Relaxed structures from a DFT study of these cases:
- the reaction EtSH → C2H5S* + H* (by C-H scission; EtSH = ethanethiol) on bare W(110)
- the reaction EtSH → SEt* + H* (by S-H scission; EtSH = ethanethiol) on bare W(110)
- ethanethiol adsorbed on bare W(110)

They can include metastable forms and reference structures, such as a clean host or a free molecule. Learned potentials proposed many of the starting structures, and made any amorphous part.

A slab (C2H6SW64), relaxed in r2SCAN+rVV10 with the first 32 atoms held:
73
Lattice="10.9511 0 0 -3.6504 10.3248 0 0 0 25" pbc="T T F"
W 0.913 1.291 6
W 3.65 1.291 6
W 6.388 1.291 6
W 9.126 1.291 6
W 0 3.872 6
W 2.738 3.872 6
W 5.476 3.872 6
W 8.213 3.872 6
W -0.913 6.453 6
W 1.825 6.453 6
W 4.563 6.453 6
W 7.301 6.453 6
W -1.825 9.034 6
W 0.913 9.034 6
W 3.65 9.034 6
W 6.388 9.034 6
W 0 0 8.235
W 2.738 0 8.235
W 5.476 0 8.235
W 8.213 0 8.235
W -0.913 2.581 8.235
W 1.825 2.581 8.235
W 4.563 2.581 8.235
W 7.301 2.581 8.235
W -1.825 5.162 8.235
W 0.913 5.162 8.235
W 3.65 5.162 8.235
W 6.388 5.162 8.235
W -2.738 7.744 8.235
W 0 7.744 8.235
W 2.738 7.744 8.235
W 5.476 7.744 8.235
W 0.914 1.294 10.482
W 3.649 1.287 10.482
W 6.389 1.288 10.474
W 9.124 1.293 10.474
W 0 3.872 10.478
W 2.736 3.874 10.48
W 5.476 3.858 10.468
W 8.207 3.875 10.481
W 4.57 6.45 10.487
W -0.911 6.45 10.47
W 1.824 6.456 10.471
W 7.292 6.456 10.486
W -1.823 9.033 10.477
W 0.914 9.034 10.478
W 3.657 9.031 10.482
W 6.387 9.049 10.47
W 2.738 0.001 12.647
W 8.208 0.001 12.643
W 10.947 0.009 12.634
W -0.911 2.584 12.643
W 1.827 2.579 12.648
W 4.566 2.575 12.635
W 7.305 2.585 12.643
W 3.622 5.15 12.616
W -1.809 5.169 12.642
W 0.907 5.165 12.646
W 0.005 7.741 12.642
W 2.72 7.734 12.645
W -2.714 7.755 12.614
W 1.825 10.322 12.642
W 6.421 5.137 12.703
W 5.444 7.772 12.705
S 5.956 6.463 14.68
H 8.01 7.353 15.425
H 4.962 6.119 15.55
H 8.149 4.912 15.957
C 7.207 6.848 15.972
H 6.729 7.57 16.638
C 7.688 5.598 16.672
H 6.868 5.077 17.169
H 8.431 5.861 17.427

A slab (C2H6SW64), relaxed in r2SCAN+rVV10 with the first 32 atoms held:
73
Lattice="10.9511 0 0 -3.6504 10.3248 0 0 0 25" pbc="T T F"
W 0.913 1.291 6
W 3.65 1.291 6
W 6.388 1.291 6
W 9.126 1.291 6
W 0 3.872 6
W 2.738 3.872 6
W 5.476 3.872 6
W 8.213 3.872 6
W -0.913 6.453 6
W 1.825 6.453 6
W 4.563 6.453 6
W 7.301 6.453 6
W -1.825 9.034 6
W 0.913 9.034 6
W 3.65 9.034 6
W 6.388 9.034 6
W 0 0 8.235
W 2.738 0 8.235
W 5.476 0 8.235
W 8.213 0 8.235
W -0.913 2.581 8.235
W 1.825 2.581 8.235
W 4.563 2.581 8.235
W 7.301 2.581 8.235
W -1.825 5.162 8.235
W 0.913 5.162 8.235
W 3.65 5.162 8.235
W 6.388 5.162 8.235
W -2.738 7.744 8.235
W 0 7.744 8.235
W 2.738 7.744 8.235
W 5.476 7.744 8.235
W 0.911 1.291 10.477
W 3.65 1.279 10.47
W 6.38 1.294 10.482
W 9.124 1.291 10.476
W 0.001 3.874 10.471
W 2.745 3.865 10.492
W 5.468 3.874 10.487
W 8.216 3.87 10.469
W 1.832 6.45 10.483
W -0.912 6.453 10.478
W 4.562 6.466 10.47
W 7.303 6.45 10.48
W -1.826 9.03 10.48
W 0.915 9.031 10.473
W 3.65 9.036 10.475
W 6.39 9.039 10.483
W 5.48 0 12.644
W 8.212 0.003 12.642
W 1.806 2.576 12.635
W 7.324 2.589 12.644
W 10.03 2.585 12.633
W -1.815 5.16 12.647
W 0.9 5.166 12.64
W 6.421 5.179 12.61
W -2.739 7.744 12.649
W -0.001 7.742 12.645
W 2.734 7.742 12.646
W 5.472 7.75 12.636
W -0.907 10.312 12.626
W 7.3 10.321 12.64
W 4.601 2.557 12.705
W 3.618 5.19 12.708
S 4.248 3.929 14.68
H 1.422 2.948 15.062
H 5.324 4.325 15.414
H 2.511 1.635 15.605
C 2.091 2.605 15.873
C 3.161 3.62 16.162
H 2.756 4.598 16.426
H 1.444 2.477 16.744
H 3.85 3.283 16.939

A slab (C2H6SW64), relaxed in r2SCAN+rVV10 with the first 32 atoms held:
73
Lattice="10.9511 0 0 -3.6504 10.3248 0 0 0 25" pbc="T T F"
W 0.913 1.291 6
W 3.65 1.291 6
W 6.388 1.291 6
W 9.126 1.291 6
W 0 3.872 6
W 2.738 3.872 6
W 5.476 3.872 6
W 8.213 3.872 6
W -0.913 6.453 6
W 1.825 6.453 6
W 4.563 6.453 6
W 7.301 6.453 6
W -1.825 9.034 6
W 0.913 9.034 6
W 3.65 9.034 6
W 6.388 9.034 6
W 0 0 8.235
W 2.738 0 8.235
W 5.476 0 8.235
W 8.213 0 8.235
W -0.913 2.581 8.235
W 1.825 2.581 8.235
W 4.563 2.581 8.235
W 7.301 2.581 8.235
W -1.825 5.162 8.235
W 0.913 5.162 8.235
W 3.65 5.162 8.235
W 6.388 5.162 8.235
W -2.738 7.744 8.235
W 0 7.744 8.235
W 2.738 7.744 8.235
W 5.476 7.744 8.235
W 2.729 3.849 10.449
W 0.912 1.29 10.478
W 3.653 1.286 10.477
W 6.384 1.291 10.471
W 9.123 1.297 10.48
W -0.007 3.872 10.48
W 5.467 3.875 10.487
W 8.203 3.879 10.483
W 1.833 6.443 10.485
W -0.914 6.457 10.471
W 4.56 6.455 10.484
W 7.295 6.459 10.487
W -1.82 9.034 10.477
W 0.922 9.028 10.487
W 3.662 9.031 10.485
W 6.406 9.049 10.451
W 2.719 0.013 12.641
W 8.216 0.008 12.628
W 10.948 0.001 12.631
W -0.913 2.582 12.643
W 1.824 2.585 12.631
W 4.56 2.572 12.645
W 7.284 2.578 12.643
W -1.828 5.18 12.644
W 0.907 5.157 12.629
W -2.729 7.75 12.645
W 5.478 0.004 12.665
W 3.636 5.115 12.667
W 6.429 5.134 12.671
W -0.006 7.739 12.665
W 2.72 7.754 12.713
W 5.515 7.773 12.67
H 1.45 8.651 13.799
S 4.178 6.716 14.385
H 1.72 6.702 16.069
H 2.511 5.128 16.217
C 3.872 6.802 16.209
H 3.92 7.867 16.444
C 2.543 6.168 16.546
H 4.72 6.288 16.661
H 2.392 6.193 17.628

A slab (C2H6SW64), relaxed in r2SCAN+rVV10 with the first 32 atoms held:
73
Lattice="10.9511 0 0 -3.6504 10.3248 0 0 0 25" pbc="T T F"
W 0.913 1.291 6
W 3.65 1.291 6
W 6.388 1.291 6
W 9.126 1.291 6
W 0 3.872 6
W 2.738 3.872 6
W 5.476 3.872 6
W 8.213 3.872 6
W -0.913 6.453 6
W 1.825 6.453 6
W 4.563 6.453 6
W 7.301 6.453 6
W -1.825 9.034 6
W 0.913 9.034 6
W 3.65 9.034 6
W 6.388 9.034 6
W 0 0 8.235
W 2.738 0 8.235
W 5.476 0 8.235
W 8.213 0 8.235
W -0.913 2.581 8.235
W 1.825 2.581 8.235
W 4.563 2.581 8.235
W 7.301 2.581 8.235
W -1.825 5.162 8.235
W 0.913 5.162 8.235
W 3.65 5.162 8.235
W 6.388 5.162 8.235
W -2.738 7.744 8.235
W 0 7.744 8.235
W 2.738 7.744 8.235
W 5.476 7.744 8.235
W 0.904 1.292 10.478
W 3.639 1.268 10.454
W 6.381 1.293 10.489
W 9.117 1.295 10.48
W -0.001 3.874 10.469
W 2.744 3.865 10.49
W 5.47 3.876 10.484
W 8.207 3.878 10.487
W 1.836 6.447 10.482
W -0.907 6.453 10.477
W 4.571 6.45 10.489
W 7.32 6.469 10.452
W -1.827 9.035 10.479
W 0.917 9.028 10.478
W 3.651 9.033 10.469
W 6.386 9.04 10.48
W 0.007 0.008 12.643
W 2.725 0.005 12.642
W 1.794 2.594 12.629
W 10.031 2.592 12.646
W -1.824 5.16 12.646
W -2.734 7.746 12.626
W 0.009 7.739 12.639
W 2.747 7.748 12.649
W 5.475 7.754 12.63
W 4.552 10.324 12.647
W 4.541 2.549 12.697
W 7.351 2.548 12.666
W 0.91 5.16 12.65
W 3.595 5.195 12.715
W 6.425 5.178 12.664
W 1.846 10.309 12.651
H 4.225 0.893 13.76
S 5.054 4.19 14.378
H 6.269 2.205 16.185
H 7.286 3.655 16.233
C 5.166 4.062 16.214
H 4.212 3.634 16.523
C 6.357 3.212 16.598
H 5.24 5.092 16.563
H 6.417 3.133 17.685

A slab (C2H6SW64), relaxed in r2SCAN+rVV10 with the first 32 atoms held:
73
Lattice="10.9511 0 0 -3.6504 10.3248 0 0 0 25" pbc="T T F"
W 0.913 1.291 6
W 3.65 1.291 6
W 6.388 1.291 6
W 9.126 1.291 6
W 0 3.872 6
W 2.738 3.872 6
W 5.476 3.872 6
W 8.213 3.872 6
W -0.913 6.453 6
W 1.825 6.453 6
W 4.563 6.453 6
W 7.301 6.453 6
W -1.825 9.034 6
W 0.913 9.034 6
W 3.65 9.034 6
W 6.388 9.034 6
W 0 0 8.235
W 2.738 0 8.235
W 5.476 0 8.235
W 8.213 0 8.235
W -0.913 2.581 8.235
W 1.825 2.581 8.235
W 4.563 2.581 8.235
W 7.301 2.581 8.235
W -1.825 5.162 8.235
W 0.913 5.162 8.235
W 3.65 5.162 8.235
W 6.388 5.162 8.235
W -2.738 7.744 8.235
W 0 7.744 8.235
W 2.738 7.744 8.235
W 5.476 7.744 8.235
W 0.909 1.291 10.479
W 3.64 1.275 10.459
W 6.38 1.294 10.485
W 9.124 1.292 10.477
W 0 3.871 10.472
W 2.742 3.864 10.483
W 5.475 3.872 10.477
W 8.208 3.878 10.484
W -0.909 6.452 10.479
W 1.827 6.452 10.476
W 4.571 6.451 10.483
W 7.312 6.469 10.458
W -1.825 9.034 10.479
W 0.915 9.031 10.48
W 3.651 9.034 10.473
W 6.386 9.038 10.479
W 2.75 0.016 12.629
W 5.49 0.003 12.645
W 7.347 2.549 12.638
W -0.908 2.579 12.646
W 1.826 2.597 12.642
W 9.128 5.148 12.644
W 0.909 5.166 12.645
W 3.606 5.194 12.638
W -0.003 7.746 12.64
W 2.732 7.748 12.646
W 5.461 7.737 12.643
W 8.201 7.725 12.629
W -3.648 10.322 12.639
W 4.566 10.321 12.647
W 4.568 2.591 12.7
W 6.383 5.155 12.698
S 5.537 3.835 14.569
H 3.701 5.045 15.447
H 6.417 3.232 15.451
C 4.564 4.596 15.954
H 5.72 6.41 16.038
H 4.217 3.761 16.567
C 5.391 5.61 16.706
H 6.274 5.15 17.155
H 4.796 6.053 17.507

A slab (C2H6SW64), relaxed in r2SCAN+rVV10 with the first 32 atoms held:
73
Lattice="10.9511 0 0 -3.6504 10.3248 0 0 0 25" pbc="T T F"
W 0.913 1.291 6
W 3.65 1.291 6
W 6.388 1.291 6
W 9.126 1.291 6
W 0 3.872 6
W 2.738 3.872 6
W 5.476 3.872 6
W 8.213 3.872 6
W -0.913 6.453 6
W 1.825 6.453 6
W 4.563 6.453 6
W 7.301 6.453 6
W -1.825 9.034 6
W 0.913 9.034 6
W 3.65 9.034 6
W 6.388 9.034 6
W 0 0 8.235
W 2.738 0 8.235
W 5.476 0 8.235
W 8.213 0 8.235
W -0.913 2.581 8.235
W 1.825 2.581 8.235
W 4.563 2.581 8.235
W 7.301 2.581 8.235
W -1.825 5.162 8.235
W 0.913 5.162 8.235
W 3.65 5.162 8.235
W 6.388 5.162 8.235
W -2.738 7.744 8.235
W 0 7.744 8.235
W 2.738 7.744 8.235
W 5.476 7.744 8.235
W 0.914 1.289 10.481
W 3.651 1.291 10.473
W 6.389 1.292 10.476
W 9.129 1.295 10.483
W 0 3.873 10.478
W 2.734 3.875 10.486
W 5.476 3.872 10.475
W 8.214 3.87 10.474
W -0.911 6.451 10.474
W 1.83 6.45 10.494
W 4.553 6.461 10.496
W 7.296 6.45 10.471
W -1.828 9.035 10.473
W 0.914 9.034 10.481
W 3.65 9.049 10.467
W 6.384 9.036 10.479
W 2.73 0.006 12.647
W 5.464 0.001 12.644
W -0.912 2.578 12.638
W 1.83 2.566 12.633
W 4.567 2.568 12.64
W 7.297 2.583 12.639
W 6.397 5.159 12.646
W 9.113 5.167 12.616
W -2.735 7.736 12.637
W -0.051 7.781 12.625
W 5.481 7.763 12.648
W 4.549 10.315 12.639
W 7.284 10.324 12.642
W 3.669 5.098 12.705
W 0.896 5.16 12.696
W 2.684 7.788 12.701
H 5.196 6.088 13.748
S 2.625 6.214 14.575
H 0.271 5.209 14.7
C 1.104 5.524 15.4
H 1.979 3.584 15.732
H 0.673 6.38 15.923
C 1.47 4.367 16.299
H 0.565 3.938 16.734
H 2.128 4.695 17.105

A slab (C2H6SW64), relaxed in r2SCAN+rVV10 with the first 32 atoms held:
73
Lattice="10.9511 0 0 -3.6504 10.3248 0 0 0 25" pbc="T T F"
W 0.913 1.291 6
W 3.65 1.291 6
W 6.388 1.291 6
W 9.126 1.291 6
W 0 3.872 6
W 2.738 3.872 6
W 5.476 3.872 6
W 8.213 3.872 6
W -0.913 6.453 6
W 1.825 6.453 6
W 4.563 6.453 6
W 7.301 6.453 6
W -1.825 9.034 6
W 0.913 9.034 6
W 3.65 9.034 6
W 6.388 9.034 6
W 0 0 8.235
W 2.738 0 8.235
W 5.476 0 8.235
W 8.213 0 8.235
W -0.913 2.581 8.235
W 1.825 2.581 8.235
W 4.563 2.581 8.235
W 7.301 2.581 8.235
W -1.825 5.162 8.235
W 0.913 5.162 8.235
W 3.65 5.162 8.235
W 6.388 5.162 8.235
W -2.738 7.744 8.235
W 0 7.744 8.235
W 2.738 7.744 8.235
W 5.476 7.744 8.235
W 0.911 1.29 10.477
W 3.651 1.285 10.48
W 6.388 1.291 10.475
W 9.124 1.295 10.478
W -0.007 3.873 10.477
W 2.717 3.858 10.451
W 5.464 3.876 10.485
W 8.202 3.879 10.481
W 1.83 6.447 10.487
W -0.914 6.452 10.472
W 4.567 6.451 10.483
W 7.295 6.462 10.486
W -1.819 9.035 10.479
W 0.919 9.029 10.481
W 3.66 9.03 10.488
W 6.397 9.055 10.453
W 2.739 0.013 12.643
W 10.947 0 12.63
W 1.815 2.589 12.632
W 4.539 2.586 12.626
W 10.038 2.578 12.638
W 0.904 5.167 12.641
W 9.109 5.163 12.641
W -2.724 7.743 12.631
W 0.007 7.748 12.641
W 5.473 0.005 12.669
W 7.277 2.595 12.665
W 3.605 5.142 12.674
W 6.412 5.133 12.697
W 2.702 7.769 12.663
W 5.49 7.793 12.674
W 4.577 10.318 12.651
H 6.948 0.904 13.744
S 4.956 6.17 14.387
H 5.864 3.839 16.005
C 5.23 5.892 16.2
H 4.124 4.038 16.255
H 6.225 6.3 16.384
C 5.108 4.424 16.531
H 4.48 6.51 16.696
H 5.244 4.283 17.606
